Relaxed structures from a DFT study of an adatom of I on free-standing monolayer h-BN

They can include metastable forms and reference structures, such as a clean host or a free molecule. Learned potentials proposed many of the starting structures, and made any amorphous part.

A slab (B81IN81, charge -1), relaxed in r2SCAN+rVV10:
163
Lattice="22.4948 0 0 -11.2474 19.4811 0 0 0 16" pbc="T T F"
N -0.007 1.451 6.3
N -10.002 18.762 6.302
N 9.988 18.762 6.3
B 2.483 0.002 6.373
B 4.985 0.003 6.449
B 19.998 0.002 6.378
B 22.488 0.004 6.361
N 2.492 1.447 6.376
N 4.991 1.447 6.45
N 19.989 1.447 6.382
B -1.25 2.162 6.377
B 1.236 2.162 6.373
B 3.734 2.164 6.431
B 18.748 2.164 6.441
N -1.256 3.612 6.415
N 1.242 3.612 6.411
N 3.741 3.611 6.45
B -0.007 4.327 6.436
B 2.488 4.328 6.45
B 11.241 15.166 6.433
N -8.755 16.6 6.411
N 8.741 16.6 6.414
N 11.24 16.6 6.378
B -10.007 17.33 6.374
B -7.51 17.324 6.433
B 7.497 17.324 6.439
B 9.993 17.33 6.375
N -7.505 18.763 6.41
N 7.492 18.763 6.417
B 7.487 0.003 6.495
B 9.99 0.003 6.517
B 12.492 0.003 6.522
B 14.994 0.003 6.505
B 17.496 0.003 6.459
N 7.491 1.447 6.494
N 9.991 1.447 6.516
N 12.491 1.447 6.52
N 14.991 1.447 6.504
N 17.49 1.446 6.461
B 6.236 2.166 6.479
B 8.738 2.167 6.508
B 11.241 2.167 6.521
B 13.743 2.167 6.516
B 16.246 2.166 6.491
N 6.241 3.611 6.486
N 8.74 3.611 6.51
N 11.241 3.611 6.52
N 13.741 3.611 6.517
N 16.241 3.611 6.498
N 18.74 3.611 6.46
B 4.987 4.33 6.479
B 7.488 4.331 6.503
B 9.99 4.332 6.518
B 12.492 4.332 6.521
B 14.993 4.331 6.513
B 17.495 4.33 6.49
B 19.994 4.328 6.457
N -2.505 5.776 6.482
N -0.007 5.777 6.469
N 2.492 5.776 6.476
N 4.991 5.776 6.493
N 7.491 5.776 6.508
N 9.991 5.776 6.518
N 12.491 5.776 6.521
N 14.991 5.776 6.516
N 17.49 5.776 6.502
B -1.255 6.495 6.488
B 1.241 6.495 6.485
B 3.739 6.495 6.494
B 6.239 6.496 6.506
B 8.74 6.497 6.516
B 11.241 6.498 6.521
B 13.742 6.497 6.521
B 16.242 6.496 6.514
B 18.742 6.495 6.502
N -3.755 7.941 6.513
N -1.256 7.941 6.506
N 1.243 7.941 6.504
N 3.742 7.941 6.508
N 6.241 7.941 6.512
N 8.741 7.941 6.516
N 11.241 7.941 6.519
N 13.74 7.941 6.52
N 16.24 7.941 6.518
B -2.505 8.661 6.516
B -0.007 8.661 6.512
B 2.491 8.661 6.513
B 4.99 8.662 6.514
B 7.49 8.663 6.516
B 9.99 8.664 6.517
B 12.491 8.664 6.518
B 14.991 8.663 6.52
B 17.491 8.662 6.519
N -5.005 10.106 6.52
N -2.506 10.106 6.522
N -0.007 10.106 6.522
N 2.492 10.106 6.521
N 4.992 10.106 6.518
N 7.491 10.106 6.514
N 9.991 10.106 6.51
N 12.49 10.106 6.51
N 14.99 10.106 6.515
B -3.756 10.827 6.523
B -1.256 10.827 6.525
B 1.243 10.827 6.525
B 3.742 10.827 6.522
B 6.241 10.829 6.516
B 8.741 10.83 6.508
B 11.241 10.831 6.505
B 13.74 10.83 6.509
B 16.24 10.829 6.516
N -6.255 12.271 6.508
N -3.756 12.27 6.521
N -1.256 12.27 6.528
N 1.243 12.27 6.529
N 3.742 12.27 6.523
N 6.241 12.271 6.51
N 8.741 12.271 6.496
N 11.241 12.272 6.488
N 13.74 12.271 6.495
B -5.006 12.993 6.512
B -2.507 12.992 6.525
B -0.007 12.992 6.53
B 2.493 12.992 6.527
B 4.993 12.993 6.516
B 7.492 12.996 6.498
B 9.991 12.998 6.482
B 12.49 12.998 6.481
B 14.989 12.996 6.495
N -7.505 14.435 6.476
N -5.005 14.435 6.502
N -2.506 14.435 6.521
N -0.007 14.434 6.529
N 2.492 14.434 6.525
N 4.992 14.435 6.508
N 7.491 14.435 6.48
N 9.991 14.436 6.453
N 12.49 14.436 6.452
B -6.258 15.159 6.483
B -3.757 15.157 6.51
B -1.257 15.156 6.526
B 1.243 15.156 6.528
B 3.744 15.157 6.516
B 6.244 15.159 6.489
B 8.743 15.163 6.453
B 13.738 15.163 6.45
N -6.255 16.599 6.465
N -3.756 16.599 6.503
N -1.257 16.599 6.522
N 1.243 16.599 6.526
N 3.742 16.599 6.511
N 6.242 16.599 6.473
B -5.009 17.321 6.483
B -2.508 17.32 6.513
B -0.007 17.32 6.525
B 2.494 17.32 6.519
B 4.996 17.321 6.492
N -5.006 18.763 6.475
N -2.507 18.763 6.509
N -0.007 18.763 6.522
N 2.493 18.763 6.517
N 4.993 18.763 6.486
I 22.453 0.018 9.7

A slab (B81IN81, charge -1), relaxed in HSE06:
163
Lattice="22.4557 0 0 -11.2278 19.4472 0 0 0 16" pbc="T T F"
N 0 1.443 6.221
N -9.979 18.726 6.221
N 9.979 18.726 6.22
B 0 0 6.275
B 2.487 -0.002 6.273
B 4.984 -0.002 6.317
B 7.482 -0.001 6.346
B 14.974 -0.001 6.348
B 17.472 -0.002 6.32
B 19.969 -0.002 6.274
N 2.495 1.44 6.269
N 4.989 1.44 6.316
N 7.485 1.44 6.344
N 14.971 1.44 6.347
N 17.466 1.44 6.319
N 19.961 1.44 6.27
B -1.242 2.155 6.274
B 1.242 2.155 6.273
B 3.735 2.156 6.306
B 6.232 2.158 6.336
B 16.223 2.158 6.339
B 18.721 2.156 6.309
N -1.247 3.602 6.292
N 1.247 3.602 6.291
N 3.742 3.601 6.316
N 6.237 3.601 6.339
N 16.219 3.601 6.342
N 18.714 3.601 6.319
B -2.491 4.317 6.319
B 0 4.316 6.308
B 2.491 4.317 6.317
B 4.985 4.318 6.335
B 17.47 4.318 6.339
N -2.494 5.762 6.335
N 0 5.763 6.328
N 2.494 5.762 6.333
N 4.989 5.762 6.343
N 17.466 5.762 6.346
B -3.74 6.48 6.348
B -1.246 6.479 6.341
B 1.246 6.48 6.34
B 3.74 6.48 6.345
N 8.732 12.245 6.343
N 11.228 12.246 6.339
N 13.723 12.245 6.344
B -7.486 12.968 6.345
B 7.486 12.968 6.345
B 9.981 12.971 6.335
B 12.475 12.971 6.335
N -7.485 14.406 6.332
N 7.485 14.406 6.333
N 9.98 14.406 6.316
N 12.476 14.406 6.316
B -8.735 15.132 6.317
B -6.24 15.128 6.339
B 6.24 15.128 6.34
B 8.734 15.132 6.317
B 11.228 15.134 6.306
N -8.732 16.566 6.29
N -6.237 16.566 6.326
N 6.237 16.566 6.328
N 8.732 16.566 6.291
N 11.228 16.567 6.268
B -9.983 17.294 6.273
B -7.49 17.289 6.307
B -4.993 17.287 6.339
B 4.993 17.287 6.341
B 7.49 17.289 6.309
B 9.983 17.294 6.273
N -7.485 18.726 6.29
N -4.99 18.726 6.333
N 4.99 18.726 6.335
N 7.485 18.726 6.292
B 9.979 -0.001 6.359
B 12.476 -0.001 6.36
N 9.98 1.44 6.358
N 12.476 1.44 6.359
B 8.73 2.159 6.353
B 11.228 2.16 6.36
B 13.725 2.159 6.356
N 8.732 3.601 6.354
N 11.228 3.601 6.359
N 13.723 3.601 6.356
B 7.482 4.32 6.35
B 9.979 4.321 6.359
B 12.476 4.321 6.36
B 14.974 4.32 6.353
N 7.485 5.762 6.353
N 9.98 5.762 6.358
N 12.476 5.762 6.359
N 14.971 5.762 6.355
B 6.235 6.481 6.352
B 8.731 6.482 6.358
B 11.228 6.482 6.36
B 13.724 6.482 6.359
B 16.221 6.481 6.355
N -3.742 7.923 6.356
N -1.247 7.924 6.352
N 1.247 7.924 6.351
N 3.742 7.923 6.353
N 6.237 7.923 6.356
N 8.732 7.923 6.357
N 11.228 7.923 6.358
N 13.723 7.923 6.359
N 16.219 7.923 6.358
B -4.989 8.643 6.36
B -2.494 8.642 6.359
B 0 8.642 6.357
B 2.494 8.642 6.357
B 4.989 8.643 6.358
B 7.484 8.644 6.358
B 9.98 8.645 6.358
B 12.476 8.645 6.358
B 14.972 8.644 6.36
N -4.99 10.084 6.361
N -2.495 10.084 6.363
N 0 10.084 6.364
N 2.495 10.084 6.362
N 4.99 10.084 6.36
N 7.485 10.084 6.356
N 9.98 10.084 6.353
N 12.476 10.084 6.353
N 14.971 10.084 6.357
B -6.237 10.805 6.359
B -3.742 10.804 6.364
B -1.247 10.804 6.366
B 1.247 10.804 6.366
B 3.742 10.804 6.363
B 6.237 10.805 6.358
B 8.733 10.807 6.352
B 11.228 10.808 6.35
B 13.723 10.807 6.353
N -6.237 12.245 6.354
N -3.742 12.245 6.363
N -1.247 12.245 6.368
N 1.247 12.245 6.368
N 3.742 12.245 6.363
N 6.237 12.245 6.353
B -4.991 12.966 6.357
B -2.495 12.965 6.366
B 0 12.965 6.369
B 2.495 12.965 6.366
B 4.991 12.966 6.357
N -4.99 14.405 6.351
N -2.495 14.405 6.363
N 0 14.405 6.368
N 2.495 14.405 6.364
N 4.989 14.405 6.351
B -3.744 15.126 6.357
B -1.248 15.126 6.366
B 1.248 15.126 6.367
B 3.744 15.126 6.358
N -3.742 16.566 6.351
N -1.247 16.566 6.363
N 1.247 16.566 6.364
N 3.742 16.566 6.352
B -2.497 17.286 6.358
B 0 17.286 6.364
B 2.497 17.286 6.359
N -2.495 18.726 6.354
N 0 18.726 6.362
N 2.495 18.726 6.356
I 22.438 0.006 9.78

A slab (B81IN81, charge -2, net moment 1 μB), relaxed in r2SCAN+rVV10:
163
Lattice="22.4948 0 0 -11.2474 19.4811 0 0 0 16" pbc="T T F"
B 0.002 0 6.331
N 0.002 1.445 6.276
N 2.501 1.442 6.343
N 19.998 1.442 6.341
B -1.242 2.158 6.34
B 1.246 2.158 6.341
N 11.249 16.596 6.34
B -9.998 17.324 6.341
B 10.002 17.324 6.339
N -9.994 18.758 6.276
N 9.997 18.758 6.274
B -8.755 19.479 6.343
B 8.758 19.479 6.339
B 4.994 -0.002 6.405
B 7.497 -0.002 6.438
B 12.5 -0.001 6.449
B 15.002 -0.001 6.434
B 17.504 -0.002 6.4
N 5 1.442 6.403
N 7.499 1.442 6.434
N 9.999 1.442 6.447
N 12.499 1.442 6.445
N 14.999 1.442 6.431
N 17.499 1.442 6.399
B 3.743 2.16 6.388
B 6.245 2.162 6.423
B 8.748 2.163 6.441
B 11.249 2.163 6.446
B 13.751 2.163 6.439
B 16.253 2.162 6.42
B 18.755 2.16 6.386
N -1.247 3.607 6.368
N 1.251 3.607 6.369
N 3.75 3.607 6.399
N 6.249 3.607 6.425
N 8.749 3.607 6.438
N 11.249 3.607 6.442
N 13.749 3.607 6.438
N 16.249 3.607 6.424
N 18.749 3.607 6.399
B -2.493 4.324 6.399
B 0.002 4.324 6.387
B 2.497 4.324 6.399
B 4.996 4.326 6.419
B 7.497 4.327 6.434
B 9.999 4.328 6.44
B 12.5 4.328 6.44
B 15.001 4.327 6.434
B 17.503 4.326 6.419
N -2.497 5.772 6.417
N 0.002 5.772 6.41
N 2.501 5.772 6.416
N 5 5.772 6.426
N 7.499 5.772 6.434
N 9.999 5.772 6.438
N 12.499 5.772 6.439
N 14.999 5.772 6.436
N 17.499 5.772 6.428
B -3.745 6.491 6.43
B -1.247 6.491 6.423
B 1.25 6.491 6.422
B 3.748 6.491 6.428
B 6.248 6.492 6.433
B 8.749 6.493 6.436
B 11.249 6.493 6.438
B 13.75 6.493 6.438
B 16.251 6.492 6.436
N -3.747 7.937 6.44
N -1.248 7.937 6.437
N 1.251 7.937 6.436
N 3.75 7.937 6.436
N 6.25 7.936 6.435
N 8.75 7.937 6.435
N 11.249 7.937 6.435
N 13.749 7.937 6.438
N 16.249 7.937 6.44
B -4.996 8.658 6.443
B -2.497 8.657 6.444
B 0.002 8.657 6.442
B 2.5 8.657 6.44
B 4.999 8.658 6.438
B 7.499 8.659 6.435
B 9.999 8.659 6.434
B 12.499 8.659 6.436
B 14.999 8.659 6.44
N -4.997 10.101 6.447
N 2.501 10.101 6.447
N 5 10.101 6.44
N 7.5 10.101 6.434
N 9.999 10.102 6.43
N 12.499 10.102 6.432
N 14.999 10.101 6.439
B -6.246 10.824 6.444
B 3.751 10.823 6.445
B 6.25 10.824 6.437
B 8.75 10.825 6.43
B 11.249 10.826 6.428
B 13.749 10.825 6.434
N -6.246 12.266 6.442
N 3.751 12.266 6.447
N 6.25 12.266 6.434
N 8.75 12.266 6.422
N 11.249 12.267 6.418
N 13.749 12.267 6.427
B -7.497 12.991 6.432
B -4.997 12.988 6.448
B 5.001 12.988 6.44
B 7.501 12.99 6.425
B 10 12.993 6.414
B 12.499 12.993 6.417
N -7.496 14.431 6.421
N -4.997 14.43 6.444
N 5 14.43 6.436
N 7.5 14.431 6.414
N 9.999 14.431 6.395
N 12.499 14.431 6.398
B -8.748 15.158 6.401
B -6.249 15.154 6.43
B 3.752 15.152 6.444
B 6.252 15.154 6.422
B 8.752 15.158 6.396
B 11.249 15.161 6.384
N -8.746 16.595 6.371
N -6.246 16.595 6.418
N -3.747 16.594 6.447
N 3.751 16.594 6.44
N 6.25 16.595 6.41
N 8.75 16.595 6.366
B -7.501 17.319 6.392
B -5 17.317 6.432
B 2.503 17.316 6.448
B 5.004 17.317 6.425
B 7.505 17.319 6.386
N -7.497 18.759 6.373
N -4.997 18.759 6.426
N -2.498 18.759 6.448
N 2.501 18.759 6.444
N 5.001 18.759 6.419
N 7.5 18.759 6.368
B 9.999 -0.001 6.451
N -2.497 10.101 6.451
N 0.002 10.101 6.451
B -3.747 10.823 6.451
B -1.248 10.822 6.454
B 1.251 10.822 6.452
N -3.747 12.266 6.454
N -1.248 12.266 6.459
N 1.251 12.266 6.456
B -2.498 12.987 6.458
B 0.002 12.987 6.459
B 2.501 12.987 6.452
N -2.497 14.43 6.458
N 0.002 14.43 6.46
N 2.501 14.43 6.452
B -3.748 15.152 6.451
B -1.248 15.152 6.46
B 1.252 15.152 6.457
N -1.248 16.594 6.458
N 1.251 16.594 6.455
B -2.499 17.316 6.452
B 0.002 17.316 6.457
N 0.002 18.759 6.453
I 11.247 19.474 9.726

A slab (B81IN81, charge +1, net moment 2 μB), relaxed in HSE06:
163
Lattice="22.4557 0 0 -11.2278 19.4472 0 0 0 16" pbc="T T F"
B 2.501 0.004 0.032
B 4.992 0.002 0.006
B 7.487 0 0.005
B 9.979 -0.001 0.008
B 12.475 0.001 0.009
B 14.971 -0.001 0.009
B 17.464 -0.001 0.007
B 19.959 0.002 0.007
B 22.45 0.004 0.032
N -0.001 1.441 0.01
N 2.496 1.441 0.01
N 4.991 1.441 0.006
N 7.486 1.441 0.006
N 9.98 1.441 0.009
N 12.475 1.441 0.01
N 14.97 1.441 0.01
N 17.465 1.441 0.008
N 19.96 1.441 0.007
B -1.25 2.161 0.008
B 1.248 2.162 0.012
B 3.745 2.161 0.007
B 6.237 2.16 0.007
B 8.733 2.162 0.008
B 11.229 2.16 0.009
B 13.722 2.16 0.01
B 16.218 2.162 0.009
B 18.714 2.161 0.008
N -1.248 3.602 0.006
N 1.248 3.601 0.007
N 3.743 3.602 0.005
N 6.238 3.602 0.007
N 8.733 3.601 0.009
N 11.228 3.601 0.01
N 13.723 3.601 0.011
N 16.218 3.601 0.01
N 18.713 3.601 0.008
B -2.495 4.323 0.008
B 0.001 4.321 0.007
B 2.494 4.321 0.007
B 4.99 4.323 0.006
B 7.486 4.321 0.008
B 9.979 4.321 0.01
B 12.475 4.323 0.01
B 14.971 4.321 0.011
B 17.464 4.321 0.01
N -2.495 5.762 0.009
N 0 5.762 0.008
N 2.495 5.762 0.007
N 4.99 5.762 0.008
N 7.485 5.762 0.009
N 9.98 5.762 0.01
N 12.475 5.762 0.011
N 14.97 5.762 0.011
N 17.465 5.762 0.01
B -3.742 6.482 0.01
B -1.249 6.482 0.009
B 1.248 6.483 0.008
B 3.744 6.482 0.008
B 6.237 6.482 0.009
B 8.733 6.484 0.009
B 11.229 6.482 0.01
B 13.722 6.482 0.01
B 16.218 6.484 0.011
N -3.743 7.923 0.01
N -1.248 7.923 0.01
N 1.248 7.923 0.01
N 3.743 7.923 0.009
N 6.238 7.923 0.009
N 8.733 7.923 0.009
N 11.228 7.923 0.01
N 13.723 7.923 0.01
N 16.218 7.923 0.011
B -4.991 8.643 0.01
B -2.495 8.644 0.01
B 0.001 8.643 0.01
B 2.494 8.642 0.01
B 4.99 8.644 0.009
B 7.486 8.643 0.009
B 9.979 8.642 0.009
B 12.475 8.644 0.009
B 14.972 8.643 0.01
N -4.99 10.084 0.01
N -2.495 10.084 0.01
N 0 10.084 0.011
N 2.495 10.084 0.01
N 4.99 10.084 0.01
N 7.485 10.084 0.009
N 9.98 10.084 0.009
N 12.475 10.084 0.009
N 14.971 10.084 0.009
B -6.238 10.805 0.009
B -3.742 10.803 0.01
B -1.248 10.803 0.01
B 1.247 10.805 0.011
B 3.744 10.803 0.01
B 6.237 10.803 0.009
B 8.733 10.805 0.008
B 11.229 10.803 0.008
B 13.722 10.803 0.008
N -6.238 12.244 0.007
N -3.743 12.244 0.009
N -1.248 12.244 0.01
N 1.248 12.244 0.011
N 3.743 12.244 0.01
N 6.238 12.244 0.009
N 8.733 12.244 0.007
N 11.228 12.244 0.006
N 13.723 12.244 0.006
B -7.484 12.964 0.005
B -4.991 12.964 0.007
B -2.495 12.966 0.009
B 0.001 12.964 0.01
B 2.494 12.964 0.01
B 4.99 12.966 0.009
B 7.486 12.964 0.008
B 9.979 12.964 0.006
B 12.475 12.965 0.006
N -7.485 14.405 0.003
N -4.99 14.405 0.006
N -2.495 14.405 0.008
N 0 14.405 0.01
N 2.495 14.405 0.01
N 4.99 14.405 0.009
N 7.485 14.405 0.007
N 9.98 14.405 0.004
N 12.475 14.405 0.005
B -8.733 15.123 0.006
B -6.238 15.126 0.005
B -3.742 15.125 0.007
B -1.249 15.125 0.009
B 1.247 15.127 0.01
B 3.744 15.125 0.009
B 6.237 15.125 0.008
B 8.733 15.126 0.006
B 11.229 15.124 0.006
N -8.733 16.565 0.008
N -6.238 16.566 0.003
N -3.743 16.566 0.006
N -1.247 16.566 0.008
N 1.248 16.566 0.01
N 3.743 16.566 0.009
N 6.238 16.566 0.007
N 8.733 16.566 0.005
N 11.228 16.565 0.008
B -7.484 17.286 0.009
B -4.991 17.286 0.005
B -2.495 17.288 0.007
B 0.001 17.286 0.009
B 2.494 17.286 0.009
B 4.99 17.288 0.008
B 7.486 17.286 0.006
B 9.979 17.286 0.01
B 12.475 17.279 0.031
N -7.484 18.727 0.008
N -4.99 18.727 0.003
N -2.495 18.727 0.007
N 0 18.727 0.009
N 2.495 18.727 0.009
N 4.99 18.727 0.008
N 7.485 18.727 0.005
N 9.98 18.727 0.009
N -9.98 18.727 0.066
I -9.973 18.721 3.24

A slab (B81IN81, net moment 1 μB), relaxed in HSE06:
163
Lattice="22.4557 0 0 -11.2278 19.4472 0 0 0 16" pbc="T T F"
B 2.505 0.005 6.418
B 4.999 0.005 6.406
B 7.493 0.004 6.404
B 9.988 0.004 6.406
B 12.483 0.004 6.41
B 14.977 0.005 6.414
B 17.471 0.005 6.425
N 0.009 1.445 6.432
N 2.503 1.445 6.414
N 4.998 1.445 6.405
N 7.493 1.445 6.403
N 9.988 1.445 6.406
N 12.483 1.445 6.409
N 14.978 1.445 6.413
N 17.473 1.445 6.42
N 19.967 1.445 6.433
B -1.24 2.166 6.431
B 1.257 2.167 6.418
B 3.751 2.166 6.408
B 6.246 2.165 6.403
B 8.741 2.165 6.404
B 11.235 2.165 6.407
B 13.73 2.165 6.41
B 16.225 2.166 6.415
B 18.719 2.167 6.422
N -1.24 3.605 6.417
N 1.256 3.606 6.409
N 3.751 3.606 6.405
N 6.246 3.606 6.403
N 8.741 3.606 6.404
N 11.235 3.606 6.406
N 13.73 3.606 6.409
N 16.225 3.606 6.411
N 18.72 3.606 6.413
B -2.488 4.326 6.414
B 0.008 4.326 6.412
B 2.503 4.326 6.406
B 4.998 4.326 6.403
B 7.493 4.326 6.403
B 9.988 4.326 6.405
B 12.483 4.326 6.407
B 14.978 4.326 6.409
B 17.473 4.326 6.411
N -2.487 5.766 6.409
N 0.008 5.766 6.407
N 2.503 5.767 6.404
N 4.998 5.767 6.403
N 7.493 5.767 6.404
N 9.988 5.766 6.405
N 12.483 5.767 6.407
N 14.978 5.767 6.408
N 17.473 5.767 6.408
B -3.735 6.487 6.408
B -1.24 6.487 6.408
B 1.255 6.487 6.406
B 3.751 6.487 6.404
B 6.246 6.487 6.404
B 8.74 6.487 6.405
B 11.235 6.487 6.406
B 13.73 6.487 6.407
B 16.225 6.487 6.408
N -3.735 7.927 6.407
N -1.24 7.927 6.407
N 1.255 7.927 6.406
N 3.75 7.927 6.405
N 6.245 7.927 6.405
N 8.74 7.927 6.406
N 11.236 7.927 6.407
N 13.731 7.927 6.407
N 16.226 7.927 6.407
B -4.982 8.648 6.407
B -2.487 8.647 6.407
B 0.008 8.647 6.407
B 2.503 8.648 6.406
B 4.998 8.648 6.406
B 7.493 8.647 6.406
B 9.988 8.647 6.407
B 12.483 8.647 6.407
B 14.978 8.648 6.407
N -4.982 10.088 6.406
N -2.487 10.088 6.407
N 0.008 10.088 6.407
N 2.503 10.088 6.407
N 4.998 10.088 6.408
N 7.493 10.088 6.408
N 9.988 10.088 6.408
N 12.483 10.088 6.407
N 14.978 10.088 6.407
B -6.23 10.808 6.407
B -3.735 10.808 6.407
B -1.24 10.808 6.408
B 1.255 10.808 6.408
B 3.75 10.808 6.409
B 6.245 10.808 6.409
B 8.74 10.808 6.41
B 11.236 10.808 6.409
B 13.731 10.808 6.407
N -6.23 12.249 6.407
N -3.735 12.249 6.407
N -1.24 12.249 6.408
N 1.255 12.249 6.41
N 3.75 12.249 6.411
N 6.245 12.249 6.412
N 8.74 12.248 6.413
N 11.236 12.248 6.411
N 13.731 12.249 6.408
B -7.478 12.969 6.408
B -4.983 12.969 6.407
B -2.487 12.969 6.408
B 0.008 12.969 6.409
B 2.503 12.969 6.411
B 4.998 12.969 6.413
B 7.493 12.968 6.414
B 9.988 12.968 6.415
B 12.483 12.968 6.411
N -7.478 14.41 6.409
N -4.983 14.41 6.407
N -2.487 14.41 6.407
N 0.008 14.41 6.41
N 2.503 14.41 6.413
N 4.998 14.41 6.416
N 7.493 14.409 6.418
N 9.988 14.409 6.421
N 12.483 14.409 6.413
B -8.725 15.13 6.414
B -6.23 15.13 6.408
B -3.735 15.13 6.407
B -1.24 15.13 6.408
B 1.255 15.13 6.411
B 3.75 15.13 6.415
B 6.245 15.13 6.421
B 8.74 15.127 6.426
B 11.236 15.128 6.423
N -8.726 16.571 6.417
N -6.23 16.571 6.407
N -3.735 16.571 6.406
N -1.24 16.57 6.408
N 1.255 16.571 6.411
N 3.751 16.571 6.416
N 6.246 16.571 6.425
N 8.74 16.569 6.438
N 11.236 16.569 6.434
B -9.972 17.29 6.431
B -7.477 17.291 6.412
B -4.982 17.291 6.406
B -2.487 17.291 6.406
B 0.008 17.291 6.409
B 2.503 17.291 6.413
B 4.998 17.291 6.421
B 7.492 17.29 6.437
N -9.972 18.732 6.431
N -7.477 18.731 6.409
N -4.982 18.731 6.404
N -2.487 18.731 6.405
N 0.008 18.731 6.408
N 2.503 18.731 6.412
N 4.997 18.732 6.418
N 7.492 18.732 6.437
B 0.017 0.01 6.465
B 19.959 0.01 6.468
B 9.988 17.28 6.469
N 9.988 18.731 6.521
I 9.978 18.739 9.597

A slab (B81IN81, net moment 1 μB), relaxed in HSE06:
163
Lattice="22.4557 0 0 -11.2278 19.4472 0 0 0 16" pbc="T T F"
B 7.486 0 6.441
B 9.981 0 6.431
B 12.475 0 6.423
B 14.97 0 6.418
B 17.465 0 6.421
B 19.958 0.001 6.438
N 4.991 1.441 6.442
N 7.486 1.441 6.426
N 9.981 1.44 6.413
N 12.475 1.44 6.404
N 14.97 1.44 6.402
N 17.465 1.441 6.408
N 19.96 1.441 6.427
B -1.249 2.162 6.434
B 3.745 2.162 6.443
B 6.239 2.161 6.428
B 8.733 2.161 6.412
B 11.228 2.161 6.4
B 13.723 2.161 6.395
B 16.218 2.161 6.399
B 18.712 2.161 6.413
N -1.248 3.601 6.422
N 1.248 3.601 6.437
N 3.743 3.601 6.429
N 6.238 3.601 6.415
N 8.733 3.601 6.398
N 11.228 3.601 6.386
N 13.723 3.601 6.382
N 16.218 3.601 6.389
N 18.713 3.601 6.404
B -2.496 4.322 6.413
B 0 4.322 6.43
B 2.495 4.322 6.432
B 4.991 4.322 6.42
B 7.486 4.322 6.403
B 9.981 4.322 6.388
B 12.476 4.321 6.38
B 14.97 4.322 6.383
B 17.465 4.322 6.395
N -2.495 5.762 6.415
N 0 5.762 6.429
N 2.495 5.762 6.43
N 4.99 5.762 6.417
N 7.485 5.762 6.398
N 9.98 5.762 6.382
N 12.476 5.762 6.376
N 14.971 5.762 6.381
N 17.466 5.762 6.396
B -3.743 6.482 6.409
B -1.248 6.482 6.427
B 1.248 6.482 6.434
B 3.743 6.482 6.426
B 6.238 6.482 6.409
B 8.733 6.482 6.39
B 11.228 6.482 6.379
B 13.723 6.482 6.379
B 16.218 6.482 6.391
N -3.742 7.923 6.419
N -1.247 7.923 6.436
N 1.248 7.923 6.442
N 3.743 7.923 6.432
N 6.238 7.923 6.413
N 8.733 7.923 6.394
N 11.228 7.923 6.383
N 13.723 7.923 6.386
N 16.218 7.923 6.399
B -4.99 8.643 6.416
B -2.495 8.643 6.435
B 0 8.643 6.446
B 2.495 8.643 6.443
B 4.99 8.643 6.428
B 7.485 8.643 6.408
B 9.98 8.643 6.393
B 12.476 8.643 6.389
B 14.971 8.643 6.398
N -4.99 10.084 6.431
N -2.495 10.084 6.449
N 4.99 10.084 6.437
N 7.485 10.084 6.417
N 9.98 10.084 6.403
N 12.476 10.083 6.402
N 14.971 10.083 6.412
B -6.238 10.804 6.429
B -3.743 10.804 6.447
B 6.238 10.804 6.432
B 8.733 10.804 6.415
B 11.228 10.803 6.409
B 13.723 10.803 6.414
N -6.238 12.244 6.444
N 6.238 12.244 6.44
N 8.733 12.244 6.426
N 11.228 12.244 6.423
N 13.723 12.244 6.43
B -7.485 12.964 6.443
B 7.485 12.965 6.437
B 9.98 12.964 6.43
B 12.476 12.964 6.434
N 7.486 14.405 6.443
N 9.98 14.405 6.44
N 12.476 14.405 6.449
B 6.238 15.126 6.447
B 8.733 15.125 6.444
N 3.743 16.566 6.448
N 6.238 16.566 6.442
N 8.733 16.566 6.448
B 2.495 17.286 6.445
B 4.99 17.286 6.439
B 7.485 17.286 6.441
N -2.495 18.727 6.444
N 0 18.727 6.436
N 2.495 18.727 6.428
N 4.99 18.727 6.425
N 7.485 18.727 6.431
B 2.505 0.006 6.499
B 4.993 0.001 6.456
B 22.446 0.006 6.492
N -0.001 1.441 6.453
N 2.496 1.441 6.459
B 1.248 2.162 6.453
N 0 10.084 6.458
N 2.495 10.084 6.453
B -1.247 10.804 6.461
B 1.248 10.804 6.462
B 3.743 10.804 6.45
N -3.743 12.244 6.46
N -1.247 12.244 6.471
N 1.248 12.244 6.47
N 3.743 12.244 6.458
B -4.99 12.965 6.457
B -2.495 12.965 6.47
B 0 12.965 6.473
B 2.495 12.965 6.466
B 4.99 12.965 6.451
N -7.485 14.405 6.455
N -4.99 14.405 6.466
N -2.495 14.405 6.474
N 0 14.405 6.474
N 2.495 14.405 6.466
N 4.99 14.405 6.453
B -8.732 15.123 6.46
B -6.238 15.125 6.465
B -3.743 15.126 6.47
B -1.247 15.126 6.472
B 1.248 15.126 6.467
B 3.743 15.126 6.457
B 11.228 15.123 6.452
N -8.733 16.565 6.475
N -6.238 16.566 6.469
N -3.743 16.566 6.466
N -1.247 16.566 6.464
N 1.248 16.566 6.457
N 11.228 16.565 6.466
B -7.484 17.286 6.476
B -4.99 17.287 6.464
B -2.495 17.286 6.459
B 0 17.286 6.453
B 9.98 17.286 6.461
B 12.475 17.275 6.503
N -7.484 18.727 6.472
N -4.99 18.727 6.453
N 9.979 18.727 6.458
N -9.98 18.727 6.552
I -9.988 18.737 9.624
